Relaxed structures: KTlBr2

In KTlBr2, every Tl atom was replaced by Ag, In or Au. Each began in the structure of KTlBr2, and the atoms and the lattice relaxed within its symmetry.

KAuBr2 (P-3m1), held on the lattice of KTlBr2, relaxed in PBE (GPAW):
{"group": "P-3m1", "cell": {"a": 4.66, "c": 8.136}, "sites": [["Au", "1a", 0, 0, 0], ["Br", "2d", "1/3", "2/3", 0.8036], ["K", "1b", 0, 0, 0.5]]}
